Relaxed structures: Pb(111) on Al-ended Nb2AlC(0001) (211 MAX structure)

The metal film is strained to fit the substrate, and the learned potential PET-MAD placed it. DFT then relaxed the substrate's upper half and the film's two nearest planes, with the rest of the film rigid.

The substrate's slab alone (18 Al, 18 C and 36 Nb atoms), relaxed in r2SCAN+rVV10:
72
Lattice="9.2969 0 0 -4.6484 8.0513 0 0 0 34.0798" pbc="T T F"
Nb 0.001 1.791 5.5
Nb 3.1 1.791 5.5
Nb 6.199 1.791 5.5
Nb -1.548 4.475 5.5
Nb 1.551 4.475 5.5
Nb 4.65 4.475 5.5
Nb -3.098 7.159 5.5
Nb 0.001 7.159 5.5
Nb 3.1 7.159 5.5
C 0.001 0.002 6.677
C 3.1 0.002 6.677
C 6.199 0.002 6.677
C -1.549 2.686 6.677
C 1.55 2.686 6.677
C 4.649 2.686 6.677
C -3.098 5.369 6.677
C 0.001 5.369 6.677
C 3.1 5.369 6.677
Nb 1.55 0.896 7.939
Nb 4.649 0.896 7.939
Nb 7.748 0.896 7.939
Nb 0 3.58 7.939
Nb 3.099 3.58 7.939
Nb 6.198 3.58 7.939
Nb -1.549 6.264 7.939
Nb 1.55 6.264 7.939
Nb 4.649 6.264 7.939
Al 0 1.789 10.19
Al 3.099 1.789 10.19
Al 6.198 1.789 10.19
Al -1.549 4.473 10.19
Al 1.55 4.473 10.19
Al 4.648 4.473 10.19
Al -3.099 7.157 10.19
Al 0 7.157 10.19
Al 3.099 7.157 10.19
Nb 1.548 0.9 12.424
Nb 4.649 0.895 12.416
Nb 7.75 0.9 12.424
Nb 0 3.579 12.434
Nb 3.094 3.578 12.424
Nb 6.203 3.578 12.424
Nb -1.546 6.259 12.423
Nb 1.547 6.259 12.423
Nb 4.649 6.263 12.422
C 0 0.007 13.66
C 3.1 0.002 13.655
C 6.197 0.002 13.655
C -1.545 2.687 13.678
C 1.546 2.687 13.678
C 4.649 2.683 13.655
C -3.094 5.366 13.659
C 0.001 5.364 13.677
C 3.095 5.366 13.659
Nb 0 1.783 14.932
Nb 3.103 1.788 14.903
Nb 6.195 1.788 14.903
Nb -1.556 4.478 14.931
Nb 1.557 4.478 14.931
Nb 4.649 4.476 14.893
Nb -3.101 7.156 14.893
Nb 0 7.162 14.902
Nb 3.102 7.156 14.893
Al 1.604 0.86 17.124
Al 4.649 0.895 17.137
Al 7.693 0.854 17.126
Al -0.001 3.583 17.146
Al 3.159 3.552 17.125
Al 6.138 3.551 17.124
Al -1.554 6.33 17.125
Al 1.553 6.329 17.124
Al 4.651 6.263 17.09

The strained film alone (28 Pb atoms), relaxed in r2SCAN+rVV10:
28
Lattice="9.2969 0 0 -4.6484 8.0513 0 0 0 34.0798" pbc="T T F"
Pb -0.091 1.622 19.835
Pb 1.811 4.472 19.816
Pb -1.599 4.664 19.842
Pb 1.736 7.873 19.843
Pb 4.755 2.903 19.886
Pb 4.685 6.275 19.942
Pb -1.736 8.008 19.876
Pb 0.069 3.59 22.614
Pb 8.664 0.158 22.666
Pb 2.775 1.306 22.736
Pb 6.054 2.42 22.718
Pb 3.399 4.689 22.664
Pb -2.542 5.938 22.666
Pb 0.723 7.063 22.735
Pb 4.732 0.908 25.605
Pb 8.052 2.059 25.605
Pb 2.075 3.209 25.605
Pb 5.396 4.359 25.605
Pb -0.581 5.509 25.605
Pb 2.739 6.659 25.605
Pb -3.237 7.809 25.605
Pb 6.724 0.525 28.465
Pb 0.747 1.675 28.465
Pb 4.067 2.825 28.465
Pb -1.909 3.976 28.465
Pb 1.411 5.126 28.465
Pb 4.731 6.276 28.465
Pb -1.245 7.426 28.465

The substrate's slab alone (18 Al, 18 C and 36 Nb atoms), relaxed in r2SCAN+rVV10:
72
Lattice="9.2969 0 0 -4.6484 8.0513 0 0 0 34.0798" pbc="T T F"
Nb 0.001 1.791 5.5
Nb 3.1 1.791 5.5
Nb 6.199 1.791 5.5
Nb -1.548 4.475 5.5
Nb 1.551 4.475 5.5
Nb 4.65 4.475 5.5
Nb -3.098 7.159 5.5
Nb 0.001 7.159 5.5
Nb 3.1 7.159 5.5
C 0.001 0.002 6.677
C 3.1 0.002 6.677
C 6.199 0.002 6.677
C -1.549 2.686 6.677
C 1.55 2.686 6.677
C 4.649 2.686 6.677
C -3.098 5.369 6.677
C 0.001 5.369 6.677
C 3.1 5.369 6.677
Nb 1.55 0.896 7.939
Nb 4.649 0.896 7.939
Nb 7.748 0.896 7.939
Nb 0 3.58 7.939
Nb 3.099 3.58 7.939
Nb 6.198 3.58 7.939
Nb -1.549 6.264 7.939
Nb 1.55 6.264 7.939
Nb 4.649 6.264 7.939
Al 0 1.789 10.19
Al 3.099 1.789 10.19
Al 6.198 1.789 10.19
Al -1.549 4.473 10.19
Al 1.55 4.473 10.19
Al 4.648 4.473 10.19
Al -3.099 7.157 10.19
Al 0 7.157 10.19
Al 3.099 7.157 10.19
Nb 1.549 0.894 12.422
Nb 4.648 0.894 12.422
Nb 7.747 0.894 12.422
Nb -0.001 3.578 12.422
Nb 3.098 3.578 12.422
Nb 6.197 3.578 12.422
Nb -1.55 6.262 12.422
Nb 1.549 6.262 12.422
Nb 4.648 6.262 12.422
C -0.001 0 13.665
C 3.098 0 13.665
C 6.197 0 13.665
C -1.55 2.684 13.665
C 1.549 2.684 13.665
C 4.648 2.684 13.665
C -3.1 5.367 13.665
C -0.001 5.367 13.665
C 3.098 5.367 13.665
Nb -0.001 1.789 14.91
Nb 3.098 1.789 14.91
Nb 6.197 1.789 14.91
Nb -1.55 4.473 14.91
Nb 1.549 4.473 14.91
Nb 4.648 4.473 14.91
Nb -3.1 7.157 14.91
Nb -0.001 7.157 14.91
Nb 3.098 7.157 14.91
Al 1.549 0.895 17.122
Al 4.648 0.895 17.122
Al 7.747 0.895 17.122
Al -0.001 3.579 17.122
Al 3.098 3.579 17.122
Al 6.197 3.579 17.122
Al -1.55 6.262 17.122
Al 1.549 6.262 17.122
Al 4.648 6.262 17.122

The strained film alone (28 Pb atoms), relaxed in r2SCAN+rVV10:
28
Lattice="9.2969 0 0 -4.6484 8.0513 0 0 0 34.0798" pbc="T T F"
Pb 6.836 0.526 19.509
Pb 0.859 1.676 19.509
Pb 4.18 2.826 19.509
Pb -1.797 3.976 19.509
Pb 1.524 5.126 19.509
Pb 4.844 6.277 19.509
Pb -1.133 7.427 19.509
Pb 8.829 0.141 22.236
Pb 2.852 1.291 22.236
Pb 6.172 2.441 22.236
Pb 0.196 3.591 22.236
Pb 3.516 4.742 22.236
Pb -2.46 5.892 22.236
Pb 0.86 7.042 22.236
Pb 4.844 0.909 25.141
Pb -1.133 2.059 25.141
Pb 2.188 3.209 25.141
Pb 5.508 4.359 25.141
Pb -0.469 5.51 25.141
Pb 2.852 6.66 25.141
Pb -3.125 7.81 25.141
Pb 6.836 0.526 28.001
Pb 0.859 1.676 28.001
Pb 4.18 2.826 28.001
Pb -1.797 3.976 28.001
Pb 1.524 5.126 28.001
Pb 4.844 6.277 28.001
Pb -1.133 7.427 28.001
